Relaxed structures: RbLiWO4

Films of RbLiWO4 with (100) faces were cut to different thicknesses. Each has the bulk's composition, and bare surfaces. Indices refer to the conventional cell of the ordered crystal (I-4). The in-plane lattice was held at the bulk's, and all atoms relaxed.

RbLiWO4 (I-4), relaxed in r2SCAN+D3(BJ):
{"group": "I-4", "cell": {"a": 5.743, "c": 7.707}, "sites": [["Li", "2d", 0, 0.5, 0.75], ["O", "8g", 0.111, 0.2275, 0.6328], ["Rb", "2a", 0, 0, 0], ["W", "2b", 0, 0, 0.5]]}

The (100) surface of RbLiWO4 (I-4), 5.8 Å film, relaxed in HSE06:
14
Lattice="5.8086 0 0 0 8.0041 0 0 0 18.5238" pbc="T T F"
O 2.705 1.35 7.21
Rb 2.787 4.02 7.452
O 3.669 6.669 7.65
Li 5.397 6.203 8.031
W 2.62 7.968 8.264
O 0.951 7.37 8.358
O 5.6 4.439 8.608
O 3.113 0.437 9.916
O 1.954 3.368 10.165
W 0.284 3.966 10.26
Li 3.316 2.2 10.493
O 5.044 2.667 10.874
Rb 0.118 0.018 11.072
O 0.2 5.352 11.314

The (100) surface of RbLiWO4 (I-4), 5.8 Å film, relaxed in PBEsol:
14
Lattice="5.7633 0 0 0 7.8254 0 0 0 18.5238" pbc="T T F"
O 2.588 1.388 7.095
O 3.738 6.56 7.376
Rb 2.637 3.999 7.569
Li 5.364 6.028 8.003
W 2.679 7.792 8.12
O 1.057 7.071 8.337
O 5.353 4.333 8.776
O 3.292 0.42 9.748
O 1.825 3.159 10.187
W 0.202 3.88 10.404
Li 3.281 2.115 10.521
Rb 0.245 0.086 10.954
O 4.907 2.648 11.148
O 0.293 5.301 11.428

The (100) surface of RbLiWO4 (I-4), 5.8 Å film, relaxed in r2SCAN:
14
Lattice="5.7708 0 0 0 7.821 0 0 0 18.5238" pbc="T T F"
O 2.546 1.384 7.089
O 3.811 6.605 7.331
Rb 2.605 4.03 7.556
Li 5.399 6.021 8.006
W 2.719 7.786 8.098
O 1.14 6.982 8.339
O 5.312 4.342 8.809
O 3.344 0.432 9.715
O 1.746 3.072 10.185
W 0.166 3.875 10.425
Li 3.257 2.11 10.518
Rb 0.28 0.12 10.967
O 4.845 2.694 11.193
O 0.34 5.294 11.434

The (100) surface of RbLiWO4 (I-4), 5.8 Å film, relaxed in r2SCAN+D3(BJ):
14
Lattice="5.7425 0 0 0 7.7094 0 0 0 18.5238" pbc="T T F"
O 2.473 1.371 7.037
O 3.839 6.53 7.239
Rb 2.554 3.992 7.572
Li 5.376 5.938 8.017
W 2.737 7.674 8.043
O 1.199 6.808 8.344
O 5.198 4.307 8.892
O 3.416 0.452 9.632
O 1.672 2.954 10.18
Li 3.238 2.083 10.507
W 0.134 3.819 10.481
Rb 0.317 0.138 10.952
O 4.775 2.675 11.285
O 0.398 5.225 11.487

The (100) surface of RbLiWO4 (I-4), 8.6 Å film, relaxed in HSE06:
21
Lattice="5.8086 0 0 0 8.0041 0 0 0 21.4055" pbc="T T F"
O 2.614 1.273 6.569
O 3.711 6.627 7.248
Rb 2.92 3.806 7.745
W 2.684 7.999 7.755
Li 5.381 6.325 7.972
O 1.049 7.389 8.116
O 3.366 0.717 9.231
O 5.364 4.966 9.302
O 1.37 2.945 10.256
Rb 0 0.156 10.703
Li 2.904 1.826 10.703
W 0 3.972 10.703
O 4.439 2.945 11.15
O 0.444 4.966 12.104
O 2.443 0.717 12.175
O 4.76 7.389 13.289
Li 0.428 6.325 13.433
Rb 2.889 3.806 13.661
W 3.124 7.999 13.651
O 2.097 6.627 14.158
O 3.194 1.273 14.836

The (100) surface of RbLiWO4 (I-4), 8.6 Å film, relaxed in PBEsol:
21
Lattice="5.7633 0 0 0 7.8254 0 0 0 21.4055" pbc="T T F"
O 2.562 1.308 6.578
O 3.681 6.46 7.168
W 2.674 0.004 7.748
Rb 2.869 3.753 7.797
Li 5.323 6.182 7.948
O 1.044 7.208 8.152
O 3.412 0.698 9.224
O 5.252 4.873 9.318
O 1.358 2.842 10.189
Rb 0 0.099 10.703
Li 2.882 1.758 10.703
W 0 3.871 10.703
O 4.405 2.842 11.217
O 0.511 4.873 12.088
O 2.351 0.698 12.181
O 4.719 7.208 13.253
Li 0.44 6.182 13.458
Rb 2.895 3.753 13.609
W 3.089 0.004 13.657
O 2.082 6.46 14.237
O 3.201 1.308 14.828

The (100) surface of RbLiWO4 (I-4), 8.6 Å film, relaxed in r2SCAN:
21
Lattice="5.7708 0 0 0 7.821 0 0 0 21.4055" pbc="T T F"
O 2.547 1.308 6.575
O 3.748 6.497 7.151
W 2.705 0.009 7.738
Rb 2.82 3.801 7.779
Li 5.369 6.154 7.934
O 1.104 7.141 8.142
O 3.419 0.716 9.215
O 5.257 4.868 9.323
O 1.355 2.838 10.186
Rb 0 0.053 10.703
Li 2.885 1.764 10.703
W 0 3.863 10.703
O 4.416 2.838 11.219
O 0.514 4.868 12.082
O 2.352 0.716 12.19
O 4.667 7.141 13.263
Li 0.402 6.154 13.472
Rb 2.95 3.801 13.627
W 3.066 0.009 13.668
O 2.023 6.497 14.255
O 3.224 1.308 14.831

The (100) surface of RbLiWO4 (I-4), 8.6 Å film, relaxed in r2SCAN+D3(BJ):
21
Lattice="5.7425 0 0 0 7.7094 0 0 0 21.4055" pbc="T T F"
O 2.438 1.315 6.619
O 3.844 6.48 7.087
W 2.741 0.013 7.749
Rb 2.748 3.828 7.764
Li 5.39 6.043 7.948
O 1.224 6.887 8.204
O 3.467 0.738 9.213
O 5.152 4.803 9.356
O 1.328 2.774 10.115
Rb 0 0.002 10.703
Li 2.871 1.753 10.703
W 0 3.795 10.703
O 4.415 2.774 11.291
O 0.59 4.803 12.049
O 2.276 0.738 12.193
O 4.518 6.887 13.201
Li 0.352 6.043 13.458
Rb 2.995 3.828 13.641
W 3.001 0.013 13.656
O 1.899 6.48 14.318
O 3.305 1.315 14.786

The (100) surface of RbLiWO4 (I-4), 11.5 Å film, relaxed in HSE06:
28
Lattice="5.8086 0 0 0 8.0041 0 0 0 24.2871" pbc="T T F"
O 2.687 1.329 7.064
O 3.6 6.616 7.518
Rb 2.777 3.922 7.731
Li 5.357 6.281 7.954
W 2.608 7.961 8.138
O 0.922 7.421 8.323
O 5.544 4.603 8.78
O 3.205 0.431 9.747
O 1.528 3.016 10.36
W 0.064 4.004 10.419
Li 2.977 1.906 10.908
Rb 0.045 0.197 11.021
O 4.531 3 10.978
O 0.311 5.34 11.551
O 2.593 1.338 12.736
Rb 2.859 4.199 13.266
O 4.182 7.002 13.309
Li 5.735 5.908 13.379
W 2.84 0.002 13.868
O 1.376 7.018 13.927
O 5.508 4.433 14.54
O 3.169 0.601 15.508
O 1.982 3.419 15.964
W 0.296 3.959 16.149
Li 3.356 2.279 16.333
Rb 0.127 7.925 16.556
O 5.112 2.614 16.769
O 0.218 5.331 17.224

The (100) surface of RbLiWO4 (I-4), 11.5 Å film, relaxed in PBEsol:
28
Lattice="5.7633 0 0 0 7.8254 0 0 0 24.2871" pbc="T T F"
O 2.582 1.407 7.02
O 3.625 6.529 7.317
Rb 2.661 3.941 7.762
Li 5.308 6.158 7.94
W 2.635 7.822 8.063
O 0.984 7.19 8.347
O 5.343 4.54 8.884
O 3.339 0.435 9.651
O 1.483 2.85 10.243
W 0.049 3.878 10.475
Li 2.957 1.822 10.873
Rb 0.09 0.14 10.975
O 4.495 2.891 11.144
O 0.454 5.175 11.626
O 2.428 1.262 12.661
O 4.15 6.804 13.143
Rb 2.792 4.052 13.312
Li 5.688 5.735 13.414
W 2.833 7.791 13.812
O 1.399 6.763 14.044
O 5.306 4.348 14.636
O 3.302 0.627 15.404
O 1.897 3.277 15.94
W 0.246 3.909 16.224
Li 3.337 2.245 16.347
Rb 0.221 0.028 16.525
O 5.02 2.616 16.97
O 0.3 5.32 17.267

The (100) surface of RbLiWO4 (I-4), 11.5 Å film, relaxed in r2SCAN:
28
Lattice="5.7708 0 0 0 7.821 0 0 0 24.2871" pbc="T T F"
O 2.553 1.424 7.008
O 3.703 6.584 7.272
Rb 2.621 3.996 7.736
Li 5.348 6.138 7.927
W 2.671 0.007 8.031
O 1.057 7.112 8.313
O 5.318 4.551 8.919
O 3.356 0.454 9.622
O 1.46 2.835 10.229
W 0.036 3.865 10.491
Li 2.954 1.822 10.858
Rb 0.105 0.116 10.957
O 4.496 2.88 11.164
O 0.465 5.141 11.651
O 2.42 1.231 12.636
O 4.16 6.79 13.123
Rb 2.78 4.026 13.33
Li 5.702 5.733 13.429
W 2.849 7.775 13.796
O 1.425 6.746 14.058
O 5.3 4.364 14.665
O 3.338 0.641 15.368
O 1.828 3.201 15.974
W 0.214 3.918 16.256
Li 3.308 2.228 16.36
Rb 0.265 0.086 16.551
O 4.953 2.673 17.015
O 0.332 5.335 17.279

The (100) surface of RbLiWO4 (I-4), 11.5 Å film, relaxed in r2SCAN+D3(BJ):
28
Lattice="5.7425 0 0 0 7.7094 0 0 0 24.2871" pbc="T T F"
O 2.452 1.427 6.95
O 3.768 6.547 7.172
Rb 2.578 3.989 7.728
Li 5.337 6.051 7.95
W 2.698 0.022 7.967
O 1.149 6.901 8.31
O 5.176 4.547 9.045
O 3.417 0.511 9.529
O 1.434 2.783 10.162
W 0.027 3.797 10.549
Li 2.943 1.8 10.821
Rb 0.113 0.064 10.908
O 4.501 2.788 11.267
O 0.53 5.028 11.727
O 2.341 1.174 12.56
O 4.112 6.643 13.02
Rb 2.758 3.918 13.379
Li 5.671 5.655 13.466
W 2.844 7.652 13.738
O 1.437 6.638 14.125
O 5.197 4.366 14.759
O 3.438 0.692 15.243
O 1.723 3.046 15.978
Li 3.277 2.196 16.338
W 0.174 3.877 16.32
Rb 0.294 0.135 16.56
O 4.845 2.692 17.116
O 0.419 5.282 17.337

The (100) surface of RbLiWO4 (I-4), 14.4 Å film, relaxed in HSE06:
35
Lattice="5.8086 0 0 0 8.0041 0 0 0 27.1688" pbc="T T F"
O 2.618 1.367 6.729
O 3.713 6.689 7.2
Rb 2.831 3.952 7.654
W 2.684 0.005 7.821
Li 5.364 6.34 7.942
O 1.052 7.363 8.128
O 5.325 4.927 9.201
O 3.361 0.574 9.363
O 1.458 3.011 10.108
W 0.052 3.968 10.596
Li 2.949 1.901 10.66
Rb 0.023 0.044 10.773
O 4.553 2.89 11.11
O 0.503 5.01 11.958
O 2.353 1.045 12.267
O 4.252 6.986 13.052
W 2.904 0.001 13.584
Rb 2.904 3.942 13.584
Li 0 5.975 13.584
O 1.556 6.986 14.117
O 3.455 1.045 14.902
O 5.305 5.01 15.211
O 1.255 2.89 16.059
Rb 5.786 0.044 16.396
Li 2.86 1.901 16.509
W 5.756 3.968 16.573
O 4.35 3.011 17.061
O 2.448 0.574 17.805
O 0.484 4.927 17.968
O 4.757 7.363 19.04
Li 0.444 6.34 19.227
W 3.124 0.005 19.348
Rb 2.978 3.952 19.515
O 2.096 6.689 19.969
O 3.19 1.367 20.44

The (100) surface of RbLiWO4 (I-4), 14.4 Å film, relaxed in PBEsol:
35
Lattice="5.7633 0 0 0 7.8254 0 0 0 27.1688" pbc="T T F"
O 2.547 1.406 6.751
O 3.707 6.553 7.131
Rb 2.746 3.927 7.715
W 2.685 0.025 7.828
Li 5.312 6.201 7.951
O 1.073 7.156 8.189
O 5.201 4.831 9.245
O 3.421 0.577 9.363
O 1.418 2.891 10.072
W 0.037 3.87 10.626
Li 2.923 1.846 10.678
Rb 0.037 0.01 10.779
O 4.504 2.805 11.219
O 0.572 4.926 11.96
O 2.27 1.033 12.282
O 4.21 6.783 12.988
Rb 2.882 3.845 13.584
Li 0 5.828 13.584
W 2.882 7.811 13.584
O 1.554 6.783 14.181
O 3.493 1.033 14.887
O 5.192 4.926 15.208
O 1.26 2.805 15.95
Rb 5.726 0.01 16.389
Li 2.84 1.846 16.491
W 5.726 3.87 16.543
O 4.346 2.891 17.097
O 2.342 0.577 17.806
O 0.562 4.831 17.924
O 4.69 7.156 18.979
Li 0.451 6.201 19.218
W 3.079 0.025 19.341
Rb 3.017 3.927 19.454
O 2.056 6.553 20.038
O 3.216 1.406 20.418

The (100) surface of RbLiWO4 (I-4), 14.4 Å film, relaxed in r2SCAN:
35
Lattice="5.7708 0 0 0 7.821 0 0 0 27.1688" pbc="T T F"
O 2.52 1.41 6.748
O 3.788 6.605 7.104
Rb 2.696 3.977 7.699
W 2.718 0.031 7.81
Li 5.362 6.172 7.929
O 1.147 7.07 8.164
O 5.199 4.829 9.246
O 3.424 0.598 9.35
O 1.391 2.876 10.076
W 0.021 3.865 10.626
Li 2.916 1.85 10.677
Rb 0.046 7.812 10.763
O 4.49 2.813 11.221
O 0.562 4.919 11.955
O 2.279 1.026 12.282
O 4.212 6.774 12.994
Rb 2.885 3.855 13.584
Li 0 5.822 13.584
W 2.885 7.803 13.584
O 1.559 6.774 14.175
O 3.492 1.026 14.887
O 5.209 4.919 15.214
O 1.281 2.813 15.948
Rb 5.725 7.812 16.406
Li 2.855 1.85 16.492
W 5.75 3.865 16.543
O 4.38 2.876 17.093
O 2.347 0.598 17.818
O 0.571 4.829 17.922
O 4.624 7.07 19.005
Li 0.408 6.172 19.239
W 3.052 0.031 19.359
Rb 3.075 3.977 19.47
O 1.983 6.605 20.064
O 3.251 1.41 20.421

The (100) surface of RbLiWO4 (I-4), 14.4 Å film, relaxed in r2SCAN+D3(BJ):
35
Lattice="5.7425 0 0 0 7.7094 0 0 0 27.1688" pbc="T T F"
O 2.423 1.385 6.757
O 3.836 6.544 7.083
Rb 2.665 3.942 7.713
W 2.73 0.027 7.82
Li 5.36 6.066 7.964
O 1.218 6.861 8.223
O 3.452 0.64 9.335
O 5.104 4.766 9.3
O 1.372 2.83 10.066
Li 2.905 1.836 10.693
W 0.013 3.809 10.657
Rb 0.053 7.69 10.772
O 4.483 2.75 11.3
O 0.591 4.872 11.962
O 2.237 1.031 12.293
O 4.182 6.669 12.965
Rb 2.871 3.815 13.584
Li 0 5.747 13.584
W 2.871 7.699 13.584
O 1.56 6.669 14.203
O 3.505 1.031 14.876
O 5.151 4.872 15.207
O 1.26 2.75 15.869
Rb 5.69 7.69 16.397
Li 2.838 1.836 16.476
W 5.73 3.809 16.511
O 4.37 2.83 17.103
O 2.291 0.64 17.834
O 0.638 4.766 17.869
O 4.524 6.861 18.946
Li 0.383 6.066 19.205
W 3.013 0.027 19.349
Rb 3.078 3.942 19.455
O 1.906 6.544 20.085
O 3.319 1.385 20.412
